Relaxed structures: I41md TaAs(001) on Fd-3m Lu2Ti2O7(100)

4 cells of TaAs(001) on 1 of Lu2Ti2O7(100), with [010] along [011]; the film is strained by +2.2% and +2.2% in the plane and −1.6% along its normal. The learned potential PET-MAD placed the film on the substrate, for up to three pairs of terminations. DFT then relaxed up to 6 Å on each side of the interface, with the rest of the substrate held and the rest of the film rigid, and the same atoms of each slab alone.

The interface (16 As, 16 Lu, 56 O, 16 Ta and 16 Ti atoms), relaxed in r2SCAN+rVV10:
120
Lattice="7.0265 0 0 0 7.0265 0 0 0 46.08" pbc="T T F"
O 4.75 1.929 6.642
O 4.758 5.097 6.645
Ti 4.697 3.513 7.529
Lu 5.204 0.005 7.58
O 3.217 3.514 8.726
O 3.661 0.001 8.936
O 5.637 2.237 8.922
O 5.636 4.782 8.925
O 6.994 7.024 9.27
Ti 6.825 1.707 10.148
Lu 3.578 1.779 10.065
Lu 3.577 5.252 10.065
Ti 6.823 5.31 10.15
O 0.046 3.511 10.953
O 1.541 1.456 11.126
O 1.54 5.573 11.126
O 5.525 1.45 11.372
O 3.549 3.514 11.413
O 5.524 5.577 11.373
O 3.53 0 11.91
Lu 1.743 3.51 12.516
Ti 1.794 7.024 12.474
Lu 5.252 3.514 12.623
Ti 5.277 0 12.706
O 0 0 13.414
O 2.046 1.467 13.823
O 4.981 1.467 13.823
O 0 3.513 13.823
O 2.046 5.559 13.823
O 4.981 5.559 13.823
O 3.513 3.513 14.232
Lu 0 1.757 15.065
Ti 3.513 1.757 15.065
Lu 0 5.27 15.065
Ti 3.513 5.27 15.065
O 3.513 0 15.898
O 0 0 16.307
O 2.046 2.046 16.307
O 4.981 2.046 16.307
O 2.046 4.981 16.307
O 4.981 4.981 16.307
O 0 3.513 16.716
Lu 1.757 0 17.549
Lu 5.27 0 17.549
Ti 1.757 3.513 17.549
Ti 5.27 3.513 17.549
O 3.513 3.513 18.382
O 3.513 0 18.792
O 1.467 2.046 18.792
O 5.559 2.046 18.792
O 1.467 4.981 18.792
O 5.559 4.981 18.792
O 0 0 19.201
Ti 0 1.757 20.034
Lu 3.513 1.757 20.034
Ti 0 5.27 20.034
Lu 3.513 5.27 20.034
O 0 3.513 20.867
O 1.467 1.467 21.276
O 5.559 1.467 21.276
O 3.513 3.513 21.276
O 1.467 5.559 21.276
O 5.559 5.559 21.276
O 3.513 0 21.685
Ti 1.734 0 22.401
Lu 1.712 3.513 22.414
Ti 5.306 0.001 22.545
Lu 5.264 3.515 22.571
O 0.02 -0.001 23.27
O 1.991 1.495 23.731
O 0.048 3.513 23.65
O 1.992 5.531 23.73
O 5.093 1.528 23.953
O 5.093 5.497 23.953
O 3.531 3.513 24.082
Lu 0.08 1.74 24.929
Ti 3.364 1.752 24.885
Lu 0.081 5.285 24.93
Ti 3.364 5.273 24.884
O 3.531 7.026 25.645
O 0.233 -0.001 26.095
O 2.233 2.159 26.27
O 6.882 3.512 26.31
O 2.232 4.866 26.269
Lu 1.974 7.025 27.218
Ti 1.265 3.512 27.518
O 1.208 1.756 28.454
O 1.208 5.268 28.454
Ta 2.944 1.75 29.86
Ta 6.729 1.847 29.859
Ta 6.729 5.176 29.859
Ta 2.944 5.273 29.86
As 4.891 7.025 30.487
As 4.791 3.512 30.565
As 1.282 7.025 30.793
As 1.357 3.511 30.874
Ta 3.107 7.024 32.609
Ta 6.556 7.024 32.637
Ta 3.132 3.511 32.66
Ta 6.545 3.511 32.659
As 4.837 1.738 33.574
As 1.325 1.751 33.601
As 1.325 5.271 33.601
As 4.837 5.284 33.574
Ta 1.326 3.511 35.517
Ta 4.84 3.511 35.517
Ta 1.326 7.024 35.517
Ta 4.84 7.024 35.517
As 3.082 1.755 36.466
As 6.595 1.755 36.466
As 3.082 5.268 36.466
As 6.595 5.268 36.466
Ta 1.322 1.76 38.455
Ta 4.836 1.76 38.455
Ta 1.322 5.273 38.455
Ta 4.836 5.273 38.455
As 3.079 0 39.386
As 6.592 0 39.386
As 3.079 3.513 39.386
As 6.592 3.513 39.386

The slab of Fd-3m Lu2Ti2O7(100) alone (16 Lu, 56 O and 16 Ti atoms), relaxed in r2SCAN+rVV10:
88
Lattice="7.0265 0 0 0 7.0265 0 0 0 35.84" pbc="T T F"
O 4.75 1.929 7.011
O 4.758 5.097 7.014
Lu 5.204 0.005 7.948
Ti 4.697 3.513 7.898
O 3.217 3.514 9.095
O 3.661 0.001 9.305
O 5.637 2.237 9.29
O 5.636 4.782 9.294
O 6.994 7.024 9.639
Lu 3.578 1.779 10.433
Lu 3.577 5.252 10.434
Ti 6.825 1.707 10.517
Ti 6.823 5.31 10.519
O 0.046 3.511 11.321
O 1.541 1.456 11.494
O 1.54 5.573 11.494
O 5.525 1.45 11.741
O 5.524 5.577 11.741
O 3.549 3.514 11.782
O 3.53 0 12.279
Ti 1.794 7.024 12.843
Lu 1.743 3.51 12.885
Lu 5.252 3.514 12.992
Ti 5.277 0 13.074
O 0 0 13.783
O 2.046 1.467 14.192
O 4.981 1.467 14.192
O 0 3.513 14.192
O 2.046 5.559 14.192
O 4.981 5.559 14.192
O 3.513 3.513 14.601
Lu 0 1.757 15.434
Ti 3.513 1.757 15.434
Lu 0 5.27 15.434
Ti 3.513 5.27 15.434
O 3.513 0 16.267
O 0 0 16.676
O 2.046 2.046 16.676
O 4.981 2.046 16.676
O 2.046 4.981 16.676
O 4.981 4.981 16.676
O 0 3.513 17.085
Lu 1.757 0 17.918
Lu 5.27 0 17.918
Ti 1.757 3.513 17.918
Ti 5.27 3.513 17.918
O 3.513 3.513 18.751
O 3.513 0 19.16
O 1.467 2.046 19.16
O 5.559 2.046 19.16
O 1.467 4.981 19.16
O 5.559 4.981 19.16
O 0 0 19.569
Ti 0 1.757 20.402
Lu 3.513 1.757 20.402
Ti 0 5.27 20.402
Lu 3.513 5.27 20.402
O 0 3.513 21.235
O 1.467 1.467 21.645
O 5.559 1.467 21.645
O 3.513 3.513 21.645
O 1.467 5.559 21.645
O 5.559 5.559 21.645
O 3.513 0 22.054
Lu 1.739 3.51 22.827
Ti 1.759 7.026 22.761
Lu 5.254 3.529 22.945
Ti 5.298 0.008 22.992
O 0.014 -0.001 23.551
O 0.04 3.515 24.017
O 1.991 1.463 24.084
O 1.994 5.565 24.084
O 5.06 1.464 24.33
O 5.061 5.557 24.326
O 3.548 3.512 24.462
Ti 3.301 1.726 25.306
Lu 0.083 5.253 25.349
Ti 3.305 5.301 25.306
Lu 0.08 1.78 25.35
O 3.418 0 26.169
O 0.19 0.003 26.454
O 2.108 2.248 26.513
O 2.114 4.769 26.508
O 6.718 3.517 26.664
Lu 1.674 0.013 27.853
Ti 1.133 3.52 27.891
O 1.176 1.928 28.764
O 1.178 5.115 28.756

The strained slab of I41md TaAs(001) alone (16 As and 16 Ta atoms), relaxed in r2SCAN+rVV10:
32
Lattice="7.0265 0 0 0 7.0265 0 0 0 22.4" pbc="T T F"
As 3.128 3.497 6.379
As 6.641 3.497 6.379
As 3.128 7.01 6.379
As 6.641 7.01 6.379
Ta 1.371 1.739 7.483
Ta 4.885 1.739 7.483
Ta 1.371 5.253 7.483
Ta 4.885 5.252 7.483
Ta 3.126 3.502 9.18
Ta 6.639 3.502 9.18
Ta 3.126 7.016 9.18
Ta 6.639 7.016 9.18
As 1.369 1.745 10.141
As 4.883 1.745 10.141
As 1.369 5.258 10.141
As 4.883 5.258 10.141
Ta 1.37 3.502 12.029
Ta 4.883 3.502 12.029
Ta 1.37 7.015 12.029
Ta 4.883 7.015 12.029
As 3.125 1.746 12.978
As 6.639 1.746 12.978
As 3.125 5.259 12.978
As 6.639 5.259 12.978
Ta 1.366 1.751 14.967
Ta 4.879 1.751 14.967
Ta 1.366 5.264 14.967
Ta 4.879 5.264 14.967
As 3.122 3.504 15.898
As 6.635 3.504 15.898
As 3.122 7.017 15.898
As 6.635 7.017 15.898

The interface (16 As, 16 Lu, 56 O, 16 Ta and 16 Ti atoms), relaxed in r2SCAN+rVV10:
120
Lattice="7.0265 0 0 0 7.0265 0 0 0 46.08" pbc="T T F"
O 5.327 2.233 6.945
Ti 5.226 3.566 8.132
Lu 5.542 0.495 8.255
O 6.203 5.16 8.563
O 3.625 4.047 8.804
O 3.726 0.233 9.18
O 1.24 2.646 9.237
O 5.452 2.341 9.46
O 0.018 0.213 9.745
Lu 3.162 2.167 10.028
Ti 6.925 5.449 10.353
Ti 0.147 2.038 10.483
Lu 3.471 5.583 10.477
O 1.487 5.775 11.341
O 7.019 3.738 11.409
O 5.481 5.717 11.385
O 1.588 1.591 11.634
O 3.498 3.651 11.617
O 5.718 1.524 11.81
O 3.51 6.974 12.292
Ti 1.77 0.03 12.896
Ti 5.303 0.12 12.894
Lu 5.262 3.48 12.873
Lu 1.813 3.494 12.96
O 0 0 13.736
O 2.046 1.467 14.146
O 4.981 1.467 14.146
O 0 3.513 14.146
O 2.046 5.559 14.146
O 4.981 5.559 14.146
O 3.513 3.513 14.555
Lu 0 1.757 15.388
Ti 3.513 1.757 15.388
Lu 0 5.27 15.388
Ti 3.513 5.27 15.388
O 3.513 0 16.221
O 0 0 16.63
O 2.046 2.046 16.63
O 4.981 2.046 16.63
O 2.046 4.981 16.63
O 4.981 4.981 16.63
O 0 3.513 17.039
Lu 1.757 0 17.872
Lu 5.27 0 17.872
Ti 1.757 3.513 17.872
Ti 5.27 3.513 17.872
O 3.513 3.513 18.705
O 3.513 0 19.114
O 1.467 2.046 19.114
O 5.559 2.046 19.114
O 1.467 4.981 19.114
O 5.559 4.981 19.114
O 0 0 19.523
Ti 0 1.757 20.356
Lu 3.513 1.757 20.356
Ti 0 5.27 20.356
Lu 3.513 5.27 20.356
O 0 3.513 21.189
O 1.467 1.467 21.598
O 5.559 1.467 21.598
O 3.513 3.513 21.598
O 1.467 5.559 21.598
O 5.559 5.559 21.598
O 3.513 0 22.008
Lu 5.297 3.51 22.792
Ti 5.243 7.001 22.821
Lu 1.773 3.505 22.856
Ti 1.782 6.9 22.879
O 7.012 7.019 23.576
O 2.02 5.481 24.012
O 5.017 5.478 23.981
O 0.009 3.417 24.068
O 1.933 1.422 24.319
O 5.04 1.381 24.296
O 3.543 3.369 24.314
Lu 6.96 5.306 25.117
Lu 6.941 1.602 25.25
Ti 3.446 1.672 25.32
Ti 3.803 4.969 25.416
O 3.586 6.861 25.855
O 5.246 4.458 26.282
O 2.105 4.608 26.37
O 0.266 6.92 26.36
O 2.861 1.973 27.15
Lu 2.06 6.83 27.317
O 0.023 2.346 27.517
Ti 1.621 3.449 27.803
O 1.29 5.263 28.562
Ta 6.729 1.876 29.415
Ta 3.096 1.977 29.577
Ta 3.082 5.274 29.806
Ta 6.72 5.409 29.785
As 4.882 0.14 30.248
As 4.964 3.587 30.367
As 1.424 0.22 30.543
As 1.325 3.495 30.654
Ta 4.892 1.859 32.392
Ta 1.383 5.396 32.431
Ta 4.923 5.376 32.402
Ta 1.39 1.832 32.508
As 3.179 0.093 33.374
As 6.628 0.106 33.373
As 3.166 3.626 33.377
As 6.636 3.607 33.388
Ta 1.39 0.103 35.312
Ta 4.904 0.103 35.312
Ta 1.39 3.616 35.312
Ta 4.904 3.616 35.312
As 3.147 1.859 36.261
As 6.661 1.859 36.261
As 3.147 5.372 36.261
As 6.661 5.372 36.261
Ta 3.153 0.099 38.249
Ta 6.666 0.099 38.249
Ta 3.153 3.612 38.249
Ta 6.666 3.612 38.249
As 1.393 1.855 39.181
As 4.906 1.855 39.181
As 1.393 5.369 39.181
As 4.906 5.369 39.181

The slab of Fd-3m Lu2Ti2O7(100) alone (16 Lu, 56 O and 16 Ti atoms), relaxed in r2SCAN+rVV10:
88
Lattice="7.0265 0 0 0 7.0265 0 0 0 35.84" pbc="T T F"
O 5.327 2.233 6.994
Ti 5.226 3.566 8.181
Lu 5.542 0.495 8.304
O 6.203 5.16 8.612
O 3.625 4.047 8.853
O 3.726 0.233 9.229
O 1.24 2.646 9.286
O 5.452 2.341 9.509
O 0.018 0.213 9.794
Lu 3.162 2.167 10.077
Ti 6.925 5.449 10.402
Ti 0.147 2.038 10.533
Lu 3.471 5.583 10.526
O 5.481 5.717 11.434
O 1.487 5.775 11.39
O 7.019 3.738 11.458
O 1.588 1.591 11.683
O 3.498 3.651 11.665
O 5.718 1.524 11.859
O 3.51 6.974 12.341
Ti 1.77 0.03 12.945
Ti 5.303 0.12 12.943
Lu 5.262 3.48 12.922
Lu 1.813 3.494 13.009
O 0 0 13.785
O 2.046 1.467 14.195
O 4.981 1.467 14.195
O 0 3.513 14.195
O 2.046 5.559 14.195
O 4.981 5.559 14.195
O 3.513 3.513 14.604
Lu 0 1.757 15.437
Ti 3.513 1.757 15.437
Lu 0 5.27 15.437
Ti 3.513 5.27 15.437
O 3.513 0 16.27
O 0 0 16.679
O 2.046 2.046 16.679
O 4.981 2.046 16.679
O 2.046 4.981 16.679
O 4.981 4.981 16.679
O 0 3.513 17.088
Lu 1.757 0 17.921
Lu 5.27 0 17.921
Ti 1.757 3.513 17.921
Ti 5.27 3.513 17.921
O 3.513 3.513 18.754
O 3.513 0 19.163
O 1.467 2.046 19.163
O 5.559 2.046 19.163
O 1.467 4.981 19.163
O 5.559 4.981 19.163
O 0 0 19.572
Ti 0 1.757 20.405
Lu 3.513 1.757 20.405
Ti 0 5.27 20.405
Lu 3.513 5.27 20.405
O 0 3.513 21.238
O 1.467 1.467 21.647
O 5.559 1.467 21.647
O 3.513 3.513 21.647
O 1.467 5.559 21.647
O 5.559 5.559 21.647
O 3.513 0 22.057
Lu 5.333 3.566 22.806
Lu 1.753 3.557 22.904
Ti 1.784 6.91 22.898
Ti 5.272 7.013 22.893
O 7.02 0.05 23.499
O 2.189 5.486 23.972
O 7.01 3.371 24.138
O 5.11 5.421 24.139
O 1.964 1.327 24.377
O 3.52 3.286 24.363
O 5.004 1.238 24.453
Lu 6.996 1.45 25.267
Ti 3.667 4.987 25.292
Ti 3.406 1.586 25.424
Lu 6.688 4.871 25.698
O 3.482 6.814 26.017
O 1.93 4.677 26.306
O 4.785 4.444 26.545
O 0.238 6.793 26.535
O 0.068 2.99 26.91
O 2.657 1.88 27.197
Lu 2.007 6.51 27.503
Ti 1.655 3.455 27.624
O 1.741 4.804 28.797
